Relaxed structures from a DFT study of an O vacancy holding one H in amorphous InGaZnO4 of low density (5.53 g/cm³)

They can include metastable forms and reference structures, such as a clean host or a free molecule. Learned potentials proposed many of the starting structures, and made any amorphous part.

A periodic cell (Ga24HIn24O95Zn24, charge +1), relaxed in r2SCAN:
168
Lattice="13.0894 0 0 0 13.0894 0 0 0 13.0894" pbc="T T T"
In 1.196 0.223 0.127
Ga 9.536 2.466 0.109
Ga 4.073 0.829 0.157
Zn 3.786 4.146 0.235
O 7.971 9.497 0.165
O 7.796 2.126 0.259
O 9.7 4.313 0.3
O 9.781 6.912 0.257
In 9.662 10.771 0.326
O 11.504 12.032 0.414
In 12.929 10.37 0.544
O 4.773 2.454 0.649
O 1.915 3.75 0.683
Zn 11.494 7.603 0.782
O 4.248 10.438 0.886
O 13.046 6.247 0.961
O 5.353 7.951 1.048
Zn 5.759 11.654 1.109
O 2.958 0.04 1.443
H 0.448 1.438 1.405
O 10.661 1.801 1.442
Ga 6.455 2.071 1.389
O 1.394 9.023 1.371
O 11.199 9.468 1.493
Zn 2.538 10.966 1.462
Zn 7.249 8.559 1.617
Ga 1.258 2.745 2.044
O 4.232 5.24 1.976
In 9.329 5.685 1.975
O 0.749 11.694 2.022
O 9.054 12.015 1.959
O 6.101 0.342 2.1
Ga 5.602 6.445 2.108
O 7.447 6.612 2.143
In 10.879 12.975 2.289
O 6.504 10.363 2.45
Zn 4.69 9.29 2.49
O 12.845 3.653 2.678
Ga 11.161 2.849 2.884
O 6.116 3.164 2.878
Zn 4.147 3.482 2.971
In 12.912 5.732 2.994
O 11.038 6.879 2.967
O 2.576 2.326 3.212
Ga 7.99 11.182 3.17
O 9.991 4.175 3.319
Zn 1.614 8.659 3.262
Zn 2.753 0.405 3.406
O 3.077 9.931 3.374
In 11.136 9.56 3.565
O 1.497 6.781 3.695
O 4.875 7.414 3.668
O 9.016 9.75 3.654
Zn 3.3 6.172 3.812
Ga 0.302 11.494 3.777
O 11.559 11.626 3.751
Ga 5.875 0.169 3.869
O 11.355 1.307 3.914
O 0.247 9.677 4.39
O 4.259 12.702 4.429
O 7.348 12.29 4.546
Ga 6.617 3.191 4.616
O 3.696 4.42 4.677
O 1.599 12.372 4.69
Ga 10.943 6.723 4.878
O 8.28 2.457 4.961
O 7.447 7.735 5.026
O 12.443 5.69 5.131
O 5.885 1.555 5.209
Ga 5.674 8.112 5.211
In 3.474 10.852 5.166
O 10.642 8.491 5.342
Ga 8.796 8.909 5.284
O 9.383 5.993 5.387
In 9.485 3.996 5.507
O 6.386 4.738 5.51
O 5.341 9.889 5.474
Ga 11.333 1.244 5.761
Zn 1.181 6.383 5.841
In 7.953 0.706 6.026
Zn 2.624 3.425 6.013
O 11.159 3.071 6.106
Ga 4.622 5.346 6.094
O 3.103 6.633 6.061
Ga 0.681 9.637 6.288
Zn 6.706 10.946 6.286
O 2.642 1.602 6.386
O 9.905 0.328 6.489
In 4.484 0.763 6.6
In 7.584 6.201 6.564
O 2.495 9.618 6.585
O 8.308 10.023 6.615
O 5.534 6.937 6.7
O 0.245 7.921 6.732
In 1.359 13.003 6.745
O 12.781 1.096 6.83
O 1.289 4.586 6.989
O 13.03 11.166 7.024
O 3.374 12.11 6.976
O 6.418 12.709 7.103
In 12.422 4.124 7.277
O 4.124 4.181 7.407
O 8.641 4.479 7.565
Zn 3.752 7.651 7.58
O 11.53 5.889 8.014
O 8.497 7.319 8.044
Ga 12.158 7.614 8.041
Zn 8.898 9.209 8.277
In 3.343 10.677 8.447
Zn 9.577 0.263 8.452
O 8.004 1.434 8.504
Zn 2.523 4.731 8.538
O 11.014 8.994 8.533
O 4.702 9.129 8.471
In 11.51 11.173 8.474
O 4.941 1.376 8.687
O 9.394 11.329 8.743
Ga 6.503 0.387 8.842
Zn 12.773 1.252 8.861
In 9.642 5.884 8.927
O 1.348 0.189 8.955
Zn 4.861 3.405 9.048
O 12.216 3.079 9.126
Zn 8.062 3.353 9.076
O 2.828 6.61 9.203
O 11.26 0.126 9.307
O 1.683 10.038 9.446
O 3.008 3.259 9.719
O 13.07 7.547 9.709
O 6.448 4.105 9.824
In 2.968 1.206 9.905
Zn 1.841 8.235 9.89
Ga 5.799 8.768 9.904
O 7.635 9.139 10.006
O 3.602 12.145 10.048
O 6.589 12.147 10.055
O 9.588 4.243 10.331
O 5.358 7.056 10.402
O 12.201 10.907 10.456
In 8.383 11.083 10.548
In 1.086 11.72 10.55
Ga 11.21 3.296 10.645
Zn 13.02 5.894 10.59
O 10.231 6.91 10.723
In 11.572 8.845 10.685
Ga 6.201 5.495 11.001
Ga 3.493 6.404 10.992
Ga 5.062 11.745 11.097
O 5.266 9.934 11.245
O 0.096 0.403 11.459
O 9.892 9.684 11.517
In 11.175 12.961 11.489
O 12.132 4.594 11.605
O 10.524 1.951 11.683
O 1.619 5.876 11.678
O 7.782 6.098 11.698
O 2.968 8.082 11.733
In 8.54 8.084 11.802
O 4.544 5.145 11.871
O 9.233 12.304 11.932
O 2.776 1.069 11.98
Ga 9.615 5.487 11.956
O 12.659 8.548 12.432
O 1.448 11.282 12.574
O 5.339 12.723 12.61
Zn 4.418 8.991 12.713
Zn 0.507 4.639 12.891
In 1.357 7.548 13.03

A periodic cell (Ga24HIn24O95Zn24, charge +1), relaxed in HSE06:
168
Lattice="13.0894 0 0 0 13.0894 0 0 0 13.0894" pbc="T T T"
In 1.201 0.226 0.111
Ga 4.066 0.829 0.137
Ga 9.529 2.465 0.111
Zn 3.806 4.145 0.239
O 9.777 6.899 0.243
O 8.007 9.472 0.169
O 7.799 2.119 0.29
O 9.679 4.31 0.281
In 9.659 10.772 0.317
O 11.485 12.022 0.415
O 4.78 2.441 0.629
In 12.914 10.378 0.559
O 1.924 3.736 0.666
Zn 11.477 7.599 0.814
O 4.239 10.442 0.892
O 13.07 6.26 0.965
O 5.349 7.956 1.066
Zn 5.74 11.664 1.11
O 2.949 0.046 1.423
H 0.441 1.431 1.388
O 10.662 1.804 1.438
Ga 6.443 2.06 1.396
O 1.381 9.038 1.368
Zn 2.52 10.961 1.444
O 11.203 9.473 1.527
Zn 7.243 8.55 1.604
Ga 1.259 2.746 2.026
O 4.248 5.233 1.98
In 9.317 5.659 1.953
O 0.741 11.699 2.022
O 9.065 12.009 1.954
O 6.098 0.335 2.11
Ga 5.602 6.448 2.119
O 7.446 6.591 2.133
In 10.871 12.988 2.278
O 6.509 10.364 2.437
Zn 4.687 9.301 2.493
O 12.845 3.659 2.653
Ga 11.163 2.856 2.875
O 6.098 3.129 2.9
O 11.02 6.797 2.913
Zn 4.136 3.494 2.994
In 12.933 5.731 2.983
O 2.566 2.327 3.2
Ga 7.979 11.197 3.157
O 9.958 4.146 3.308
Zn 1.595 8.679 3.262
Zn 2.752 0.407 3.396
O 3.077 9.929 3.387
In 11.118 9.636 3.581
O 1.503 6.793 3.685
O 4.886 7.405 3.681
O 9.01 9.792 3.677
O 11.568 11.672 3.748
Zn 3.302 6.189 3.843
Ga 0.309 11.514 3.776
Ga 5.867 0.172 3.877
O 11.349 1.322 3.909
O 0.23 9.705 4.394
O 4.255 12.694 4.421
O 7.348 12.301 4.537
Ga 6.608 3.183 4.631
O 3.686 4.426 4.694
O 1.592 12.388 4.697
Ga 10.93 6.709 4.816
O 8.265 2.465 4.997
O 7.454 7.721 5.029
O 12.449 5.721 5.093
O 5.88 1.544 5.221
Ga 5.683 8.105 5.218
In 3.482 10.85 5.168
O 10.635 8.475 5.277
Ga 8.793 8.902 5.273
O 9.399 5.972 5.396
In 9.499 3.982 5.504
O 6.379 4.728 5.523
O 5.344 9.88 5.478
Ga 11.346 1.258 5.753
Zn 1.173 6.397 5.85
In 7.959 0.696 6.012
Zn 2.62 3.429 6.044
O 11.185 3.088 6.1
Ga 4.622 5.345 6.103
O 3.106 6.635 6.078
Ga 0.669 9.654 6.288
Zn 6.714 10.935 6.294
O 2.656 1.598 6.399
O 9.906 0.358 6.478
In 4.49 0.757 6.609
In 7.595 6.184 6.555
O 2.476 9.66 6.579
O 8.304 9.989 6.618
O 5.546 6.928 6.699
O 0.242 7.94 6.743
In 1.369 13.01 6.745
O 12.785 1.084 6.827
O 1.271 4.586 7.009
O 13.014 11.167 7.038
O 3.383 12.114 6.972
O 6.445 12.709 7.099
In 12.419 4.112 7.315
O 4.119 4.194 7.42
O 8.657 4.475 7.562
Zn 3.784 7.615 7.62
O 11.553 5.882 8.043
O 8.491 7.285 8.045
Ga 12.165 7.613 8.052
Zn 8.898 9.174 8.275
Zn 9.591 0.265 8.438
In 3.345 10.685 8.44
O 8.017 1.434 8.521
O 11.009 8.979 8.535
O 4.699 9.138 8.481
In 11.502 11.159 8.477
Zn 2.526 4.725 8.552
O 4.963 1.369 8.671
O 9.403 11.329 8.726
Ga 6.522 0.387 8.836
Zn 12.766 1.228 8.86
In 9.653 5.875 8.918
O 1.355 0.174 8.961
Zn 4.863 3.387 9.047
O 12.198 3.054 9.131
Zn 8.059 3.356 9.074
O 2.829 6.613 9.223
O 11.259 0.106 9.32
O 1.72 10.056 9.475
O 3.01 3.224 9.707
O 13.067 7.564 9.722
O 6.443 4.116 9.821
In 2.976 1.183 9.895
Zn 1.838 8.248 9.913
Ga 5.801 8.779 9.91
O 7.639 9.141 10.005
O 3.656 12.159 10.012
O 6.622 12.154 10.055
O 9.596 4.251 10.329
O 5.352 7.071 10.406
O 12.204 10.88 10.434
In 8.405 11.079 10.522
Zn 13.009 5.91 10.604
In 1.055 11.712 10.55
Ga 11.21 3.298 10.656
O 10.226 6.907 10.712
In 11.567 8.843 10.69
Ga 6.193 5.508 10.988
Ga 3.486 6.42 11.01
Ga 5.091 11.753 11.081
O 5.281 9.944 11.25
O 0.078 0.382 11.465
O 9.891 9.683 11.508
In 11.163 12.974 11.495
O 12.152 4.58 11.598
O 10.518 1.953 11.687
O 1.61 5.909 11.682
O 7.772 6.114 11.684
O 2.962 8.088 11.756
In 8.556 8.083 11.794
O 4.542 5.159 11.865
Ga 9.591 5.491 11.944
O 9.242 12.285 11.916
O 2.771 1.049 11.96
O 12.635 8.561 12.448
O 1.418 11.288 12.572
O 5.332 12.724 12.601
Zn 4.424 9.003 12.716
Zn 0.525 4.655 12.89
In 1.335 7.573 13.03

A periodic cell (Ga24HIn24O95Zn24, net moment 1 μB), relaxed in r2SCAN:
168
Lattice="13.0894 0 0 0 13.0894 0 0 0 13.0894" pbc="T T T"
Ga 3.977 0.849 0.005
Ga 9.471 2.453 0.106
O 7.718 2.183 0.194
Zn 3.773 4.144 0.243
O 8.031 9.454 0.182
O 9.658 4.296 0.325
O 9.817 6.894 0.264
In 9.713 10.771 0.316
O 1.787 3.399 0.388
O 11.559 12.022 0.362
O 4.736 2.453 0.503
In 13.013 10.37 0.566
Zn 11.497 7.629 0.85
O 4.145 10.509 0.884
O 13.005 6.203 1.029
Zn 2.496 11.479 0.995
O 5.236 7.986 1.123
Zn 5.666 11.73 1.095
Ga 6.373 2.093 1.326
O 10.576 1.766 1.439
O 1.324 8.869 1.415
O 3.188 0.128 1.474
O 11.228 9.498 1.51
H 0.38 1.125 1.578
Zn 7.156 8.562 1.573
Ga 1.148 2.429 1.922
O 4.136 5.205 1.902
In 9.284 5.687 1.968
O 9.147 12.001 1.961
O 6.196 0.357 2.056
Ga 5.512 6.424 2.131
O 7.372 6.588 2.072
O 0.846 11.558 2.062
In 11.009 12.963 2.245
Zn 4.573 9.382 2.425
O 6.471 10.408 2.393
O 12.836 3.629 2.476
Ga 11.163 2.838 2.817
O 6.015 3.186 2.831
Zn 4.033 3.512 2.995
O 11.023 6.871 2.974
In 12.858 5.648 3.051
Ga 8 11.174 3.093
O 2.493 2.346 3.168
Zn 2.773 0.406 3.346
O 10.032 4.184 3.305
Zn 1.568 8.598 3.263
O 3.16 9.58 3.62
In 11.131 9.595 3.58
O 9.002 9.742 3.635
Ga 5.891 0.136 3.797
O 1.412 6.703 3.797
O 4.894 7.159 3.781
Ga 0.374 11.427 3.774
O 11.628 11.645 3.759
O 11.398 1.343 3.908
Zn 3.226 6.199 4.008
O 0.237 9.632 4.427
O 4.285 12.668 4.411
O 7.356 12.261 4.496
Ga 6.588 3.191 4.551
O 1.657 12.345 4.686
O 3.66 4.362 4.758
O 8.268 2.475 4.879
Ga 10.899 6.721 4.874
O 7.419 7.738 5.026
O 5.905 1.531 5.126
O 12.343 5.611 5.178
Ga 5.638 8.077 5.214
In 3.481 10.803 5.186
O 9.319 5.976 5.312
O 10.619 8.486 5.338
Ga 8.774 8.907 5.266
In 9.494 3.987 5.471
O 5.348 9.85 5.536
O 6.351 4.665 5.565
Ga 11.364 1.232 5.753
In 7.988 0.7 5.921
Zn 1.114 6.333 5.886
Zn 2.589 3.373 6.083
O 3.063 6.571 6.137
O 11.067 3.014 6.237
Ga 4.613 5.293 6.154
Zn 6.736 10.933 6.245
Ga 0.661 9.59 6.303
O 9.92 0.282 6.415
In 4.532 0.674 6.47
In 7.573 6.192 6.549
O 2.695 1.572 6.581
O 2.47 9.576 6.632
O 8.341 10.04 6.594
O 5.521 6.895 6.724
In 1.345 12.95 6.713
O 12.808 1.108 6.848
O 0.207 7.879 6.752
O 1.244 4.542 7.01
O 13.024 11.146 6.999
O 3.408 12.065 6.964
O 6.463 12.708 7.045
In 12.374 4.098 7.327
O 4.057 4.198 7.53
O 8.616 4.506 7.549
Zn 3.747 7.597 7.628
O 8.533 7.351 7.987
O 11.515 5.877 8.066
Ga 12.158 7.594 8.1
Zn 8.936 9.235 8.263
Zn 9.595 0.24 8.376
O 8.049 1.443 8.445
In 3.291 10.593 8.423
O 4.673 9.06 8.533
In 11.569 11.2 8.506
O 5.053 1.424 8.573
Zn 2.432 4.732 8.588
O 11.068 9.021 8.576
O 9.435 11.304 8.72
Ga 6.582 0.369 8.778
O 1.399 0.053 8.88
In 9.603 5.902 8.938
Zn 12.825 1.211 8.953
Zn 8.061 3.348 9.051
Zn 4.832 3.409 9.091
O 12.317 3.098 9.221
O 2.791 6.584 9.25
O 11.241 0.143 9.279
In 3.179 0.985 9.487
O 1.636 10.079 9.499
O 2.743 3.103 9.744
O 6.432 4.063 9.847
O 13.085 7.542 9.752
Ga 5.824 8.748 9.935
O 3.779 12.059 9.901
Zn 1.828 8.285 9.97
O 7.656 9.135 10.008
O 6.679 12.156 10.02
O 9.552 4.214 10.277
O 5.381 7.028 10.433
O 12.223 11.025 10.521
In 8.459 11.081 10.542
Ga 11.155 3.291 10.634
Zn 12.973 5.909 10.678
O 10.231 6.92 10.713
In 11.634 8.914 10.712
In 1.137 11.838 10.659
Ga 6.235 5.464 11.027
Ga 3.529 6.403 10.986
O 0.122 0.741 11.145
Ga 5.163 11.717 11.05
O 5.304 9.909 11.289
In 1.395 2.442 11.484
O 9.915 9.684 11.51
In 11.252 13.007 11.506
O 2.933 1.042 11.603
O 10.501 1.957 11.697
O 11.891 4.697 11.668
O 7.827 6.067 11.681
O 2.95 8.032 11.74
O 4.518 5.072 11.808
O 1.559 5.779 11.754
In 8.584 8.059 11.803
O 9.287 12.315 11.925
Ga 9.734 5.475 11.97
O 12.644 8.494 12.455
O 1.509 11.04 12.468
O 5.301 12.734 12.543
Zn 4.303 9.059 12.727
Zn 0.286 4.639 13.042
In 1.337 7.478 13.057

A periodic cell (Ga24HIn24O95Zn24, net moment 1 μB), relaxed in HSE06:
168
Lattice="13.0894 0 0 0 13.0894 0 0 0 13.0894" pbc="T T T"
Ga 3.984 0.851 0.004
Ga 9.477 2.448 0.107
O 7.735 2.154 0.226
Zn 3.8 4.137 0.239
O 9.813 6.877 0.247
O 8.062 9.43 0.183
O 9.633 4.291 0.301
In 9.709 10.769 0.303
O 1.798 3.405 0.403
O 11.542 12.012 0.357
O 4.759 2.444 0.492
In 12.999 10.371 0.581
Zn 11.482 7.62 0.87
O 4.127 10.509 0.882
O 13.03 6.202 1.029
Zn 2.478 11.494 0.968
O 5.242 7.99 1.139
Zn 5.637 11.74 1.099
Ga 6.379 2.081 1.338
O 10.595 1.776 1.435
O 1.294 8.874 1.416
O 3.205 0.121 1.471
O 11.223 9.499 1.531
H 0.389 1.14 1.598
Zn 7.156 8.56 1.563
Ga 1.151 2.456 1.937
O 4.176 5.195 1.889
In 9.275 5.659 1.941
O 9.156 11.995 1.949
O 6.192 0.35 2.072
Ga 5.522 6.427 2.139
O 7.378 6.573 2.068
O 0.836 11.563 2.059
In 11 12.977 2.225
Zn 4.568 9.395 2.423
O 6.473 10.414 2.38
O 12.834 3.636 2.512
Ga 11.16 2.845 2.826
O 6.019 3.156 2.852
O 11.002 6.79 2.921
Zn 4.04 3.535 3.008
In 12.887 5.657 3.041
Ga 7.989 11.195 3.076
O 2.505 2.354 3.167
Zn 2.776 0.415 3.345
O 9.977 4.149 3.293
Zn 1.557 8.627 3.265
O 3.166 9.58 3.633
In 11.11 9.666 3.583
O 8.993 9.784 3.65
O 11.632 11.684 3.744
Ga 5.884 0.139 3.809
O 1.422 6.723 3.792
O 4.911 7.159 3.79
Ga 0.375 11.45 3.77
O 11.377 1.346 3.906
Zn 3.231 6.238 4.056
O 0.219 9.665 4.428
O 4.284 12.662 4.415
O 7.357 12.271 4.489
Ga 6.587 3.18 4.568
O 1.649 12.357 4.692
O 3.661 4.383 4.764
Ga 10.889 6.711 4.814
O 8.256 2.474 4.924
O 7.433 7.723 5.033
O 5.9 1.522 5.141
O 12.355 5.651 5.144
Ga 5.655 8.07 5.222
In 3.49 10.803 5.189
O 9.344 5.959 5.341
O 10.614 8.476 5.266
Ga 8.774 8.904 5.25
In 9.5 3.975 5.468
O 5.354 9.84 5.541
O 6.356 4.658 5.573
Ga 11.371 1.246 5.746
In 7.989 0.685 5.913
Zn 1.105 6.356 5.891
Zn 2.586 3.383 6.086
O 11.113 3.045 6.191
Ga 4.623 5.288 6.159
O 3.067 6.576 6.158
Ga 0.647 9.615 6.3
Zn 6.742 10.924 6.256
O 9.916 0.323 6.421
In 4.53 0.674 6.478
O 2.701 1.569 6.535
In 7.587 6.176 6.547
O 2.448 9.626 6.623
O 8.337 10.006 6.597
O 5.535 6.884 6.723
In 1.355 12.962 6.712
O 12.806 1.092 6.843
O 0.203 7.906 6.763
O 1.23 4.543 7.022
O 13.003 11.153 7.014
O 3.418 12.071 6.961
O 6.482 12.709 7.043
In 12.373 4.093 7.351
O 4.062 4.198 7.527
O 8.632 4.495 7.55
Zn 3.784 7.556 7.673
O 8.52 7.313 8
O 11.539 5.873 8.089
Ga 12.161 7.599 8.106
Zn 8.927 9.199 8.263
Zn 9.595 0.251 8.379
In 3.297 10.602 8.413
O 8.044 1.439 8.481
O 4.672 9.069 8.539
In 11.545 11.19 8.499
O 5.045 1.401 8.571
Zn 2.442 4.716 8.588
O 11.052 9.008 8.575
O 9.43 11.306 8.704
Ga 6.582 0.363 8.778
O 1.417 0.054 8.877
Zn 12.817 1.187 8.948
In 9.618 5.886 8.928
Zn 4.816 3.388 9.101
Zn 8.052 3.35 9.057
O 12.276 3.071 9.204
O 11.236 0.122 9.286
O 2.792 6.577 9.265
In 3.184 0.968 9.516
O 1.674 10.089 9.512
O 2.78 3.079 9.735
O 6.419 4.074 9.839
O 13.079 7.567 9.759
Ga 5.824 8.756 9.939
O 3.819 12.061 9.879
Zn 1.827 8.292 9.989
O 7.656 9.137 10.007
O 6.698 12.156 10.023
O 9.557 4.217 10.279
O 5.371 7.041 10.43
O 12.215 10.996 10.489
In 8.472 11.075 10.52
Ga 11.159 3.293 10.644
In 1.104 11.816 10.647
Zn 12.948 5.937 10.693
O 10.225 6.911 10.698
In 11.626 8.917 10.712
Ga 6.226 5.477 11.01
Ga 3.518 6.413 11
Ga 5.181 11.717 11.044
O 0.119 0.683 11.144
O 5.315 9.913 11.293
In 1.371 2.405 11.505
O 9.909 9.677 11.498
In 11.247 13.004 11.503
O 2.928 1.04 11.614
O 10.508 1.953 11.699
O 11.893 4.696 11.664
O 7.815 6.08 11.667
O 4.517 5.088 11.802
O 1.545 5.82 11.753
O 2.945 8.035 11.758
In 8.596 8.052 11.795
O 9.298 12.292 11.905
Ga 9.715 5.473 11.953
O 12.618 8.499 12.461
O 1.466 11.042 12.462
O 5.296 12.731 12.535
Zn 4.314 9.061 12.73
Zn 0.321 4.652 13.02
In 1.313 7.503 13.055

A periodic cell (Ga24HIn24O95Zn24, charge -1), relaxed in r2SCAN:
168
Lattice="13.0894 0 0 0 13.0894 0 0 0 13.0894" pbc="T T T"
Ga 3.907 0.886 0.08
Ga 9.528 2.447 0.107
O 7.995 9.466 0.137
O 7.795 2.062 0.237
O 9.851 6.89 0.207
Zn 3.877 4.215 0.328
O 9.618 4.29 0.29
In 9.671 10.751 0.31
O 11.498 11.991 0.347
In 12.974 10.363 0.549
O 4.763 2.443 0.584
Zn 11.532 7.598 0.823
O 13.013 6.098 0.912
O 4.122 10.443 0.887
Zn 2.478 11.42 1.036
O 2.103 3.963 1.101
O 5.337 8.001 1.099
Zn 5.516 11.774 1.175
Ga 6.425 2.022 1.337
H 0.751 1.372 1.397
O 10.701 1.783 1.41
O 1.194 8.823 1.446
O 11.192 9.477 1.476
O 3.311 0.015 1.576
Zn 7.216 8.663 1.631
In 9.35 5.676 1.928
O 9.124 12.019 1.946
O 4.37 5.258 2.017
O 0.793 11.602 2.041
O 6.228 0.314 2.121
Ga 1.323 2.648 2.137
O 7.514 6.684 2.123
Ga 5.686 6.508 2.17
In 10.987 12.95 2.235
O 6.455 10.432 2.428
Zn 4.59 9.337 2.46
O 6.086 3.102 2.845
O 12.889 3.577 2.764
Ga 11.193 2.819 2.864
O 11.066 6.844 2.892
Zn 4.125 3.447 2.981
In 12.947 5.659 2.96
Ga 7.975 11.236 3.106
O 10.018 4.151 3.278
Zn 1.607 8.621 3.282
Zn 2.786 0.345 3.416
O 2.608 2.272 3.398
In 11.123 9.607 3.536
O 3.108 9.757 3.545
Zn 3.305 6.115 3.644
O 8.984 9.775 3.596
O 1.508 6.709 3.71
O 4.881 7.352 3.715
O 11.625 11.635 3.746
Ga 0.377 11.414 3.768
Ga 5.891 0.176 3.869
O 11.338 1.29 3.917
O 0.239 9.629 4.43
O 7.37 12.297 4.543
O 4.311 12.677 4.502
Ga 6.615 3.207 4.572
O 3.656 4.437 4.653
O 1.641 12.321 4.715
Ga 10.946 6.726 4.8
O 8.28 2.488 4.926
O 7.415 7.761 4.984
O 12.418 5.675 5.087
O 5.9 1.572 5.204
Ga 5.64 8.123 5.221
Ga 8.781 8.913 5.22
In 3.479 10.817 5.222
O 9.36 6.006 5.268
O 10.625 8.488 5.264
In 9.522 4.014 5.449
O 6.341 4.774 5.411
O 5.351 9.888 5.55
Ga 11.331 1.219 5.762
Zn 1.171 6.34 5.802
Zn 2.613 3.365 5.926
In 7.948 0.747 6.005
Ga 4.578 5.373 6.056
O 3.066 6.613 6.14
O 11.112 3.033 6.179
Zn 6.76 10.958 6.238
Ga 0.668 9.587 6.31
O 9.889 0.286 6.44
In 4.489 0.716 6.549
O 2.645 1.585 6.495
In 7.569 6.199 6.48
O 8.356 10.031 6.566
O 5.527 6.934 6.697
O 0.228 7.868 6.735
O 2.476 9.585 6.652
In 1.343 12.973 6.743
O 12.769 1.081 6.855
O 1.27 4.524 6.937
O 13.025 11.137 7.017
O 3.377 12.082 7.005
O 6.425 12.695 7.075
In 12.427 4.051 7.329
O 4.131 4.165 7.357
O 8.579 4.49 7.458
Zn 3.73 7.649 7.601
O 8.513 7.328 7.944
O 11.497 5.834 7.99
Ga 12.16 7.546 8.06
Zn 8.916 9.2 8.238
Zn 9.541 0.187 8.388
O 7.996 1.41 8.426
Zn 2.519 4.723 8.464
O 11.048 8.974 8.512
O 4.659 9.099 8.525
In 3.291 10.645 8.472
In 11.53 11.146 8.482
O 4.975 1.372 8.639
O 9.387 11.264 8.734
Ga 6.512 0.352 8.809
O 1.381 0.112 8.918
Zn 12.784 1.166 8.949
In 9.586 5.871 8.879
Zn 8.031 3.339 8.989
Zn 4.839 3.427 9.012
O 12.294 3.042 9.205
O 2.817 6.567 9.232
O 11.201 0.091 9.26
O 1.648 10.018 9.495
O 2.971 3.222 9.647
In 3.052 1.147 9.717
O 13.066 7.493 9.722
O 6.428 4.098 9.782
Zn 1.823 8.211 9.925
Ga 5.787 8.744 9.929
O 7.619 9.103 9.986
O 3.629 12.127 10.031
O 6.597 12.133 10.045
O 9.488 4.156 10.152
O 5.371 7.024 10.42
O 12.195 10.924 10.473
In 8.375 11.028 10.544
Ga 11.101 3.295 10.581
O 10.166 6.964 10.624
In 1.119 11.737 10.65
Zn 12.954 5.884 10.711
In 11.574 8.841 10.675
Ga 6.246 5.465 11.003
Ga 3.513 6.354 10.987
Ga 5.076 11.733 11.097
O 0.027 0.447 11.204
O 5.262 9.92 11.272
O 11.679 4.797 11.547
O 9.883 9.671 11.492
In 11.143 12.907 11.457
O 10.512 1.935 11.666
O 1.575 5.788 11.697
O 7.842 6.04 11.671
O 2.712 1.178 11.817
O 2.961 7.996 11.76
In 8.555 8.031 11.793
O 4.567 5.103 11.866
Ga 9.823 5.487 11.933
O 9.197 12.286 11.91
In 0.812 2.112 12.118
O 12.628 8.475 12.414
O 1.503 10.987 12.49
O 5.215 12.773 12.571
Zn 4.347 9.004 12.73
Zn 0.612 4.521 12.973
In 1.318 7.477 13.038
